Relaxed crystal structures

Cu3Mo2O10 (P21/c), relaxed in r2SCAN:
{"group": "P2_1/c", "cell": {"a": 5.393, "b": 13.6, "c": 7.559, "beta": 131.73}, "sites": [["Cu", "2a", 0, 0, 0], ["Cu", "4e", 0.3392, 0.0702, 0.5388], ["Mo", "4e", 0.4766, 0.6535, 0.4266], ["O", "4e", 0.0961, 0.6141, 0.1485], ["O", "4e", 0.1831, 0.1229, 0.056], ["O", "4e", 0.2476, 0.5181, 0.8154], ["O", "4e", 0.4696, 0.0928, 0.8413], ["O", "4e", 0.4779, 0.7213, 0.9566]]}

TlMo6O17 (P-3m1), relaxed in r2SCAN:
{"group": "P-3m1", "cell": {"a": 5.543, "c": 14.039}, "sites": [["Tl", "1a", 0, 0, 0], ["Mo", "2c", 0, 0, 0.2866], ["Mo", "2d", "1/3", "2/3", 0.1414], ["Mo", "2d", "1/3", "2/3", 0.569], ["O", "2d", "1/3", "2/3", 0.0184], ["O", "3f", 0.5, 0, 0.5], ["O", "6i", 0.1587, 0.8413, 0.1827], ["O", "6i", 0.1637, 0.8363, 0.6535]]}

KMo3O9 (C2/m), relaxed in r2SCAN:
{"group": "C2/m", "cell": {"a": 14.605, "b": 7.658, "c": 6.397, "beta": 92.57}, "sites": [["K", "4i", 0.1896, 0, 0.8379], ["Mo", "4i", 0.3765, 0, 0.3617], ["Mo", "8j", 0.0602, 0.2402, 0.2663], ["O", "4g", 0, 0.2408, 0], ["O", "4i", 0.0384, 0, 0.2955], ["O", "4i", 0.2755, 0, 0.4841], ["O", "4i", 0.3481, 0, 0.1012], ["O", "4i", 0.461, 0, 0.6951], ["O", "8j", 0.0829, 0.2632, 0.5865], ["O", "8j", 0.17, 0.2373, 0.1988]]}

CuMoO4 (P-1), relaxed in r2SCAN:
{"group": "P-1", "cell": {"a": 4.743, "b": 4.859, "c": 5.881, "alpha": 88.54, "beta": 80.58, "gamma": 86.97}, "sites": [["Cu", "2i", 0.011, 0.2476, 0.3464], ["Mo", "2i", 0.464, 0.2565, 0.8247], ["O", "2i", 0.2337, 0.9028, 0.3796], ["O", "2i", 0.2482, 0.4317, 0.6466], ["O", "2i", 0.2807, 0.9543, 0.9084], ["O", "2i", 0.2885, 0.4261, 0.1225]]}

Dy5Mo2O12 (C2/m), relaxed in r2SCAN:
{"group": "C2/m", "cell": {"a": 12.235, "b": 5.704, "c": 7.51, "beta": 108.07}, "sites": [["Dy", "2a", 0, 0, 0], ["Dy", "4i", 0.3059, 0, 0.1396], ["Dy", "4i", 0.3148, 0, 0.6778], ["Mo", "4h", 0, 0.2166, 0.5], ["O", "4i", 0.0004, 0, 0.2952], ["O", "4i", 0.4993, 0, 0.318], ["O", "8j", 0.1551, 0.2524, 0.0753], ["O", "8j", 0.1635, 0.256, 0.5824]]}

Zr9Mo4Fe (P63/mmc), relaxed in r2SCAN:
{"group": "P6_3/mmc", "cell": {"a": 8.832, "c": 8.353}, "sites": [["Zr", "6h", 0.541, 0.082, 0.25], ["Zr", "12k", 0.2007, 0.4014, 0.0585], ["Mo", "2a", 0, 0, 0], ["Mo", "6h", 0.8902, 0.7804, 0.25], ["Fe", "2c", "1/3", "2/3", 0.25]]}
